Relaxed point defects in NdInO3 (Pnma)

Each is one defect in a periodic cell, named by the atoms that it adds and removes. Nearby atoms may have rearranged, and its site needn't be the most stable one. Unless it was free, the lattice is the bulk crystal's, which may come from another functional.

In in place of one O atom (In17Nd16O47, charge +5), loosely relaxed in r2SCAN:
80
Lattice="0 0 11.2748 -5.9383 -8.1741 5.6374 5.9383 -8.1741 5.6374" pbc="T T T"
Nd -0.379 -2.14 2.958
O 1.108 -3.802 3.721
O -1.816 -3.77 4.623
O -0.331 -6.14 5.067
In 0.052 -4.121 5.621
Nd -2.659 -6.11 5.677
Nd 3.285 -6.018 5.721
In -0.028 -8.104 5.767
O 0.385 -2.087 6.079
O -4.173 -7.807 6.619
O 1.842 -7.609 6.757
O 1.836 -4.519 6.757
O 4.589 -7.771 7.144
O -1.294 -7.358 7.377
O -2.412 -10.212 7.614
O -1.021 -4.344 7.61
O 3.242 -10.287 7.991
Nd 0.444 -6.02 8.341
Nd -0.269 -2.005 8.286
In -2.889 -8.148 8.463
In 3.007 -8.083 8.538
Nd -0.234 -10.209 8.928
O 2.708 -6.056 9.239
O -4.707 -8.732 9.335
O -3.474 -5.881 9.411
O 1.175 -3.474 9.54
O 1.238 -11.891 9.574
O 1.263 -8.632 9.604
O 4.243 -8.759 10.124
O -1.787 -11.718 10.184
O -1.746 -8.625 10.233
O -0.322 -14.331 10.538
O -0.283 -6.088 10.544
Nd 2.692 -10.265 11.016
In -5.815 -8.231 11.163
In 0.021 -12.324 11.293
Nd -3.212 -10.213 11.293
In 0.153 -8.112 11.32
In 0.24 -4.218 11.341
Nd 3.507 -6.159 11.435
Nd -2.43 -6.401 11.544
O 0.363 -10.241 11.823
O -0.034 -2.115 11.898
O 2.222 -4.231 12.075
O -4.001 -7.938 12.324
O 1.829 -7.483 12.416
O 1.741 -12.941 12.456
O -1.193 -12.962 12.912
O 4.894 -7.706 12.934
O -1.095 -4.724 12.917
O -1.021 -7.812 13.118
O 3.3 -10.216 13.234
O -2.488 -10.294 13.488
Nd 0.313 -14.607 13.698
In 2.982 -12.213 13.972
In 3.019 -8.205 14.027
Nd -0.115 -10.093 14.13
In -2.896 -4.191 14.071
In -2.83 -12.271 14.162
In -2.866 -8.307 14.172
Nd 0.429 -6.19 14.171
O -3.151 -6.272 14.71
O 2.782 -6.134 14.697
O -4.777 -8.664 15.113
O 1.159 -8.474 15.231
O 1.748 -11.272 15.407
O -1.085 -11.909 15.545
O 4.201 -8.991 15.579
O -0.298 -14.524 15.978
O -1.715 -9.055 16.008
In 0.867 -12.904 16.289
In 5.762 -8.184 16.721
Nd -3.784 -10.002 16.825
Nd 2.667 -9.85 17.085
In -1.155 -11.072 17.391
O 0.474 -10.009 17.941
O 1.901 -13.05 18.038
O -1.062 -12.815 18.552
Nd 0.43 -14.354 19.606
In -2.908 -12.271 19.73

In in place of one O atom (In17Nd16O47, charge -1), loosely relaxed in r2SCAN:
80
Lattice="0 0 11.2748 -5.9383 -8.1741 5.6374 5.9383 -8.1741 5.6374" pbc="T T T"
In -2.969 -4.124 2.864
Nd -0.4 -2.082 2.859
O 1.17 -3.571 3.895
O -1.703 -3.549 4.487
O -0.182 -6.11 5.014
In 0.034 -4.038 5.648
In 0.061 -8.196 5.748
Nd -2.502 -6.192 5.733
Nd 3.287 -6.07 5.678
O 0.336 -2.003 6.354
O -4.079 -7.746 6.645
O 1.911 -4.464 6.739
O 1.848 -7.514 6.773
O 4.852 -8.038 7.41
O -1.142 -7.51 7.37
O -1.102 -4.474 7.405
O -2.607 -10.246 7.725
O 3.228 -10.241 7.866
Nd 0.494 -5.967 8.266
In -2.872 -8.24 8.417
In -2.99 -4.133 8.369
In -2.981 -12.242 8.456
In 2.971 -8.162 8.468
Nd -0.414 -2.127 8.565
Nd -0.362 -10.314 8.829
O -3.256 -6.264 9.071
O 2.688 -6.141 9.188
O 1.166 -3.616 9.426
O 1.101 -11.908 9.535
O -4.797 -8.719 9.499
O 1.229 -8.714 9.539
O -1.814 -8.759 10.185
O 4.103 -8.687 10.24
O -1.814 -3.623 10.205
O -1.868 -11.848 10.313
O -0.343 -6.062 10.452
O -0.326 -14.375 10.57
Nd 2.596 -10.306 11.113
In -0.001 -8.01 11.072
Nd -3.339 -10.256 11.207
In 0.061 -4.084 11.216
In -0.012 -0.038 11.203
In 5.9 -8.176 11.303
Nd -2.67 -6.021 11.3
In 0.027 -12.347 11.449
Nd 3.335 -6.119 11.403
O 0.224 -10.157 11.652
O 0.377 -2.075 11.908
O 2.077 -12.663 11.987
O -4.186 -7.562 12.325
O 1.692 -4.728 12.474
O 1.514 -7.705 12.585
O -1.303 -7.454 12.859
O -1.21 -13.29 12.959
O 4.73 -7.545 13.008
O -1.144 -4.474 12.984
O 3.289 -10.141 13.299
O -2.578 -10.134 13.403
Nd -0.262 -9.331 13.781
Nd 0.373 -14.777 14.034
In -3.075 -8.135 14.043
Nd 0.329 -5.949 13.997
In 3.007 -8.168 14.125
In -2.695 -12.222 14.179
In 0.424 -11.84 14.674
O 2.636 -6.134 14.737
O -3.231 -6.16 14.809
O -4.798 -8.735 15.112
O 1.317 -8.843 15.383
O 4.158 -8.815 15.81
O -1.738 -8.594 15.769
O -0.327 -14.325 16.172
O -2.264 -12.062 16.299
Nd -3.331 -10.13 16.754
Nd 2.645 -10.298 16.921
In -0.137 -11.998 17.166
O 0.41 -10.047 17.976
O 1.839 -12.751 18.056
O -1.122 -12.732 18.834
Nd 0.39 -14.255 19.648

In in place of one O atom (In17Nd16O47, charge -3), loosely relaxed in r2SCAN:
80
Lattice="0 0 11.2748 -5.9383 -8.1741 5.6374 5.9383 -8.1741 5.6374" pbc="T T T"
Nd -0.268 -2.056 2.829
In -2.963 -4.09 3.222
O 1.223 -3.609 3.931
O -1.451 -3.132 4.436
O -0.357 -6.097 4.989
Nd 3.369 -6.122 5.709
In -0.065 -4.076 5.696
Nd -2.605 -6.373 5.807
In 0.016 -0.046 5.756
O 0.336 -2.066 6.477
O -4.279 -7.843 6.612
O 1.891 -7.654 6.672
O 1.8 -4.628 6.693
O 4.777 -7.896 7.293
O -0.992 -7.748 7.381
O -1.002 -4.632 7.603
O -2.732 -10.205 7.813
O 3.242 -10.265 7.965
Nd 0.509 -6.196 8.348
In 2.992 -8.181 8.432
In -2.926 -12.265 8.468
In -2.936 -8.145 8.54
Nd -0.407 -10.183 8.575
Nd -0.541 -2.376 8.642
In -2.685 -5.489 9.094
O 2.714 -6.167 9.178
O 0.882 -11.879 9.334
O 1.167 -8.65 9.487
O 1.213 -3.722 9.548
O -4.824 -8.733 9.626
O -1.768 -8.899 10.228
O 4.154 -8.423 10.236
O -1.831 -11.886 10.29
O -1.732 -3.615 10.384
O -0.313 -14.402 10.511
O -0.338 -6.166 10.615
Nd 2.659 -10.029 11.027
Nd -3.37 -10.328 11.131
In -0.047 -0.107 11.096
O 2.588 -12.442 11.187
In 0.067 -12.307 11.331
In -0.025 -8.135 11.269
In 0.056 -4.186 11.333
Nd 3.419 -6.122 11.387
O 0.348 -10.086 11.909
Nd -2.519 -6.037 11.946
O 0.28 -2.138 11.875
O 1.839 -7.599 12.325
O 1.875 -4.582 12.354
O -4.191 -7.573 12.451
O -1.32 -13.154 12.998
O 4.741 -7.536 13.005
O -1.149 -7.698 13.141
O -1.094 -4.598 13.207
O -2.628 -10.261 13.334
O 3.195 -10.214 13.255
In 1.904 -12.001 13.359
Nd 0.273 -14.633 13.993
In 2.979 -8.204 14.049
In -2.925 -12.296 14.079
In -3.1 -8.286 14.132
Nd 0.466 -6.141 14.092
Nd -0.419 -9.994 14.159
O -3.301 -6.215 14.749
O 2.745 -6.134 14.738
O 1.047 -8.383 15.043
O -4.804 -9.003 15.121
O 1.155 -11.201 15.353
O 4.076 -8.863 15.743
O -1.769 -11.675 15.775
O -1.873 -8.676 15.886
O -0.212 -14.261 16.245
In 0.057 -12.2 16.848
Nd -3.377 -10.282 16.829
In 0.069 -8.216 16.909
Nd 2.689 -10.351 16.957
O 0.343 -10.183 17.688
O 1.855 -12.645 18.101
O -1.19 -12.71 18.545
Nd 0.338 -14.145 19.588

In in place of one O atom (In17Nd16O47, charge +2, atomic moments summing to 0.8 μB), loosely relaxed in r2SCAN:
80
Lattice="0 0 11.2748 -5.9383 -8.1741 5.6374 5.9383 -8.1741 5.6374" pbc="T T T"
Nd -0.4 -2.194 2.937
O 1.101 -3.728 3.88
O -1.895 -3.638 4.63
O -0.384 -6.135 5.002
Nd -2.706 -6.129 5.599
In -0.01 -0.043 5.63
In -0.048 -8.144 5.69
Nd 3.42 -6.129 5.668
In -0.049 -4.123 5.687
O 0.279 -2.115 6.363
O -4.173 -7.641 6.715
O 1.866 -7.643 6.698
O 1.864 -4.62 6.696
O 4.779 -7.624 7.329
O -1.12 -7.597 7.52
O -1.143 -4.682 7.506
O -2.634 -10.339 7.658
O 3.266 -10.219 7.78
Nd 0.704 -6.129 8.243
In -3.177 -8.516 8.41
In 3.05 -8.185 8.446
In 2.892 -12.191 8.499
Nd -0.372 -10.173 8.589
Nd -0.371 -2.086 8.583
In -2.175 -6.143 8.927
O 2.831 -6.132 9.146
O 1.182 -8.604 9.516
O 1.173 -3.667 9.504
O 1.152 -11.649 9.587
O -4.816 -8.953 9.619
O 4.178 -8.746 10.149
O -1.834 -11.826 10.177
O -1.8 -8.885 10.195
O -1.791 -3.35 10.198
O -0.566 -6.133 10.402
O -0.21 -14.301 10.584
Nd 2.566 -10.135 11.097
Nd -3.358 -10.345 11.201
In -0.06 -4.097 11.248
In -0.007 -12.22 11.28
In -0.057 -8.164 11.25
In -0.012 -0.043 11.27
Nd 3.382 -6.121 11.404
Nd -2.654 -6.136 11.872
O 0.318 -10.191 12.006
O 0.314 -2.071 12.006
O 1.754 -7.603 12.307
O 1.761 -4.64 12.298
O 1.764 -12.817 12.396
O -4.22 -7.7 12.44
O 4.732 -7.612 12.938
O -1.153 -12.814 12.974
O -1.187 -4.616 13.049
O -1.188 -7.651 13.051
O 3.297 -10.102 13.298
O -2.669 -10.222 13.418
Nd 0.321 -14.311 13.907
In 2.948 -8.136 14.049
In -2.887 -12.252 14.081
In 2.776 -11.925 14.072
In -3.045 -8.249 14.141
Nd 0.397 -6.131 14.064
In 2.95 -4.124 14.054
Nd -0.396 -10.069 14.214
O -3.287 -6.132 14.631
O 2.699 -6.128 14.736
O -4.791 -8.788 15.212
O 1.104 -8.534 15.157
O 1.125 -11.481 15.261
O -1.773 -11.71 15.804
O 4.105 -8.597 15.805
O -1.886 -8.639 15.9
O -0.186 -14.305 16.167
Nd -3.38 -10.305 16.735
Nd 2.583 -10.077 16.839
In -0.005 -12.218 16.908
O 0.285 -10.151 17.644
O 1.72 -12.75 18.076
O -1.197 -12.818 18.586
Nd 0.277 -14.308 19.605

In in place of one O atom (In17Nd16O47, charge +4, atomic moments summing to 0.7 μB), loosely relaxed in r2SCAN:
80
Lattice="0 0 11.2748 -5.9383 -8.1741 5.6374 5.9383 -8.1741 5.6374" pbc="T T T"
Nd -0.376 -2.167 2.935
O 1.146 -3.648 3.91
O -1.903 -3.657 4.686
O -0.343 -6.134 5.032
Nd -2.681 -6.139 5.625
In -0.032 -8.158 5.681
Nd 3.368 -6.128 5.715
In -0.034 -4.105 5.674
O 0.303 -2.085 6.328
O 1.821 -7.646 6.718
O 1.824 -4.611 6.713
O -4.217 -7.569 6.789
O 4.725 -7.629 7.262
O -1.249 -7.538 7.548
O -1.239 -4.677 7.544
O -2.596 -10.322 7.64
O 3.271 -10.24 7.776
Nd 0.776 -6.128 8.235
In -3.16 -8.495 8.317
In 3.042 -8.214 8.424
In 2.912 -12.196 8.534
Nd -0.338 -2.102 8.541
Nd -0.338 -10.184 8.553
In -1.974 -6.086 9.038
O 2.884 -6.134 9.12
O -4.818 -8.777 9.537
O 1.144 -8.577 9.503
O 1.138 -3.705 9.497
O 1.166 -11.638 9.602
O -1.786 -11.606 10.131
O 4.198 -8.753 10.113
O -1.983 -8.438 10.192
O -1.998 -3.852 10.168
O -0.418 -6.135 10.466
O -0.281 -14.31 10.559
Nd 2.566 -10.094 11.067
Nd -3.358 -10.192 11.191
In -0.031 -0.05 11.245
In -0.026 -12.221 11.257
In -0.04 -8.156 11.282
In 5.918 -8.186 11.266
In -0.041 -4.117 11.279
Nd 3.368 -6.123 11.42
Nd -2.629 -6.149 11.934
O 0.294 -10.183 11.982
O 0.27 -2.091 11.97
O 1.769 -7.612 12.338
O 1.789 -4.612 12.323
O 1.716 -12.898 12.437
O -4.212 -7.72 12.453
O -1.208 -12.822 12.91
O 4.729 -7.61 12.948
O -1.154 -7.667 13.099
O -1.153 -4.61 13.088
O 3.345 -10.098 13.25
O -2.668 -10.206 13.41
Nd 0.219 -14.321 13.914
In 2.744 -11.904 13.929
In -2.891 -12.226 14.066
In 2.972 -8.156 14.083
Nd 0.428 -6.132 14.076
In 2.973 -4.102 14.09
Nd -0.383 -10.083 14.216
In -3.034 -8.254 14.182
O -3.27 -6.136 14.619
O 2.722 -6.129 14.771
O 1.118 -11.634 15.184
O -4.773 -8.823 15.24
O 1.153 -8.614 15.192
O 4.157 -8.854 15.748
O -1.753 -11.688 15.769
O -1.898 -8.617 15.965
O -0.204 -14.303 16.198
Nd -3.381 -10.347 16.733
Nd 2.582 -10.249 16.828
In -0.017 -12.249 16.903
O 0.307 -10.172 17.615
O 1.74 -12.723 18.074
O -1.196 -12.803 18.599
Nd 0.275 -14.304 19.6

In in place of one O atom (In17Nd16O47, charge -2, atomic moments summing to 0.6 μB), loosely relaxed in r2SCAN:
80
Lattice="0 0 11.2748 -5.9383 -8.1741 5.6374 5.9383 -8.1741 5.6374" pbc="T T T"
Nd -0.247 -2.042 2.832
O 1.214 -3.619 3.926
O -1.453 -3.129 4.426
O -0.373 -6.095 4.993
Nd 3.372 -6.12 5.702
In -0.066 -4.075 5.688
Nd -2.623 -6.369 5.752
In 0.019 -0.053 5.754
O 0.334 -2.066 6.486
O -4.273 -7.751 6.73
O 1.878 -7.64 6.683
O 1.811 -4.621 6.679
O 4.776 -7.878 7.298
O -1.044 -7.716 7.385
O -0.956 -4.614 7.612
O -2.748 -10.195 7.825
O 3.261 -10.262 7.935
Nd 0.541 -6.198 8.328
In 2.998 -8.194 8.424
In -2.94 -12.269 8.468
Nd -0.417 -10.186 8.578
In -2.935 -8.138 8.595
Nd -0.51 -2.357 8.647
In 2.974 -12.244 8.823
In -2.552 -5.435 9.031
O 2.742 -6.171 9.169
O 0.873 -11.892 9.292
O 1.177 -8.666 9.491
O -4.807 -8.738 9.645
O 1.202 -3.745 9.552
O 4.16 -8.409 10.232
O -1.83 -11.906 10.277
O -1.755 -8.923 10.255
O -1.776 -3.713 10.355
O -0.292 -14.417 10.509
O -0.38 -6.187 10.572
Nd 2.683 -10.021 11.042
Nd -3.364 -10.362 11.143
In -0.027 -0.094 11.14
O 2.566 -12.437 11.168
In 0.086 -12.318 11.309
In -0.015 -8.154 11.273
In 0.046 -4.211 11.326
Nd 3.417 -6.132 11.391
O 0.376 -10.107 11.937
Nd -2.529 -6.073 11.921
O 0.265 -2.148 11.857
O 1.828 -7.593 12.324
O 1.861 -4.585 12.35
O -4.205 -7.582 12.466
O -1.328 -13.119 12.989
O 4.733 -7.543 13.001
O -1.157 -7.699 13.125
O -1.11 -4.622 13.176
O -2.642 -10.26 13.345
O 3.208 -10.204 13.272
In 1.891 -11.96 13.359
Nd 0.211 -14.587 14.016
In -2.936 -12.293 14.076
In -3.097 -8.292 14.132
In 2.974 -8.2 14.065
Nd 0.449 -6.155 14.096
Nd -0.438 -9.998 14.181
O -3.275 -6.201 14.704
O 2.734 -6.138 14.741
O 1.038 -8.399 15.057
O -4.771 -8.989 15.183
O 1.142 -11.237 15.352
O 4.097 -8.883 15.748
O -1.77 -11.671 15.766
O -1.886 -8.668 15.901
O -0.183 -14.244 16.265
Nd -3.361 -10.305 16.837
In 0.036 -12.181 16.872
Nd 2.679 -10.359 16.941
In 0.054 -8.197 16.927
O 0.34 -10.167 17.686
O 1.86 -12.652 18.065
O -1.21 -12.709 18.543
Nd 0.334 -14.146 19.578

In in place of one Nd atom (In17Nd15O48, charge -2), loosely relaxed in r2SCAN:
80
Lattice="0 0 11.2748 -5.9383 -8.1741 5.6374 5.9383 -8.1741 5.6374" pbc="T T T"
Nd -0.385 -2.061 2.933
O 1.127 -3.651 3.861
O -1.753 -3.496 4.472
O -0.359 -6.132 4.943
In -0.016 -4.077 5.636
In -5.897 -8.129 5.667
Nd -2.602 -6.132 5.767
Nd 3.351 -6.13 5.761
O 0.309 -2.044 6.346
O -3.883 -7.933 6.455
O 1.782 -7.632 6.715
O 1.788 -4.616 6.703
O 4.68 -7.686 7.309
O -1.138 -7.69 7.392
O -1.145 -4.581 7.383
O 3.256 -10.234 7.744
O -2.678 -10.224 7.777
In -3.061 -8.125 8.444
Nd 0.315 -6.127 8.364
In 2.943 -8.185 8.454
In 2.941 -4.074 8.453
Nd -0.407 -10.196 8.569
Nd -0.409 -2.061 8.573
O 2.623 -6.129 9.147
O -2.981 -6.13 9.164
O 1.112 -11.748 9.48
O 1.148 -3.555 9.538
O -4.696 -8.882 9.623
O 1.163 -8.719 9.551
O -1.788 -11.749 10.171
O -1.806 -8.715 10.183
O 4.148 -8.708 10.165
O -1.807 -3.548 10.179
O -0.297 -14.305 10.533
O -0.246 -6.133 10.616
Nd -3.317 -10.258 11.151
Nd 2.594 -10.249 11.176
In -5.919 -8.169 11.242
In 0.045 -12.306 11.3
In -0.003 -8.186 11.281
In -0.005 -4.077 11.279
Nd -2.567 -6.134 11.383
Nd 3.335 -6.129 11.368
O 0.283 -10.219 11.973
O 0.282 -2.042 11.971
O 2.061 -12.5 12.079
O 1.814 -4.61 12.346
O -4.138 -7.613 12.359
O 1.81 -7.644 12.355
O -1.261 -12.746 12.94
O -1.171 -7.639 13.007
O 4.765 -7.647 12.983
O -1.169 -4.628 13.005
O -2.687 -10.197 13.391
O 3.258 -10.212 13.415
In 0.124 -14.303 14.01
Nd 0.385 -6.133 13.997
In 2.874 -12.312 14.076
In -2.995 -8.17 14.093
In 2.976 -8.169 14.084
Nd -0.389 -10.191 14.209
O -3.283 -6.128 14.81
O 2.68 -6.128 14.789
O -4.822 -8.695 15.13
O 1.124 -8.602 15.133
O 1.235 -11.549 15.25
O -1.794 -11.725 15.802
O -1.758 -8.755 15.757
O 4.143 -8.686 15.816
O -0.342 -14.306 16.254
Nd -3.346 -10.19 16.816
Nd 2.62 -10.194 16.786
In 0.018 -12.266 16.872
In -0.012 -8.184 16.914
O 0.311 -10.218 17.619
O 1.809 -12.813 17.981
O -1.173 -12.789 18.612
Nd 0.361 -14.299 19.573
In -2.962 -12.266 19.717
In 2.947 -12.262 19.724

In in place of one Nd atom (In17Nd15O48, charge -1, atomic moments summing to 0.8 μB), loosely relaxed in r2SCAN:
80
Lattice="0 0 11.2748 -5.9383 -8.1741 5.6374 5.9383 -8.1741 5.6374" pbc="T T T"
Nd -0.372 -2.062 2.921
O 1.144 -3.624 3.879
O -1.758 -3.522 4.482
O -0.326 -6.131 4.962
In -0.003 -8.181 5.647
In -0.005 -4.079 5.643
In 0.005 -0.014 5.615
In -5.896 -8.137 5.663
Nd -2.598 -6.133 5.746
Nd 3.367 -6.128 5.735
O 0.315 -2.053 6.359
O -3.917 -7.894 6.485
O 1.829 -7.639 6.712
O 1.834 -4.609 6.701
O -1.14 -7.663 7.406
O 4.815 -7.658 7.413
O -1.145 -4.601 7.398
O 3.273 -10.22 7.738
O -2.666 -10.236 7.767
Nd 0.382 -6.125 8.33
In -3.043 -8.157 8.426
In 2.98 -8.18 8.461
Nd -0.391 -10.195 8.578
Nd -0.393 -2.065 8.579
O -3.416 -6.13 9.096
O 2.661 -6.129 9.156
O 1.119 -11.755 9.475
O 1.17 -8.703 9.542
O 1.158 -3.572 9.529
O -4.724 -8.843 9.598
O -1.799 -11.768 10.203
O -1.831 -8.681 10.173
O 4.143 -8.72 10.184
O -1.832 -3.582 10.171
O -0.292 -14.306 10.55
O -0.328 -6.133 10.538
Nd -3.327 -10.246 11.148
Nd 2.594 -10.257 11.166
In 0.045 -12.299 11.298
In -0.011 -8.168 11.264
Nd -2.618 -6.133 11.339
In -0.012 -4.095 11.262
Nd 3.335 -6.13 11.39
O 0.281 -10.21 11.949
O 0.281 -2.052 11.947
O 2.028 -12.537 12.112
O -4.144 -7.619 12.348
O 1.786 -7.626 12.365
O 1.791 -4.63 12.357
O -1.125 -12.782 13.044
O -1.18 -7.627 12.985
O 4.761 -7.63 12.977
O -1.177 -4.636 12.984
O -2.668 -10.212 13.383
O 3.27 -10.199 13.406
Nd 0.365 -6.131 13.995
In 0.156 -14.307 14.1
In -2.958 -12.254 14.098
In 2.892 -12.278 14.061
In -2.984 -8.172 14.078
In 2.975 -8.166 14.087
Nd -0.374 -10.19 14.196
O -3.273 -6.128 14.792
O 2.673 -6.128 14.79
O -4.814 -8.69 15.124
O 1.209 -11.588 15.228
O 1.143 -8.631 15.155
O -1.798 -11.712 15.821
O -1.76 -8.73 15.764
O 4.136 -8.669 15.845
O -0.321 -14.305 16.203
Nd -3.345 -10.18 16.805
Nd 2.61 -10.201 16.782
In 0.004 -12.247 16.885
O 0.317 -10.208 17.633
O 1.802 -12.808 17.972
O -1.177 -12.807 18.608
Nd 0.37 -14.3 19.591
In -2.963 -12.267 19.721
In 2.957 -12.26 19.71
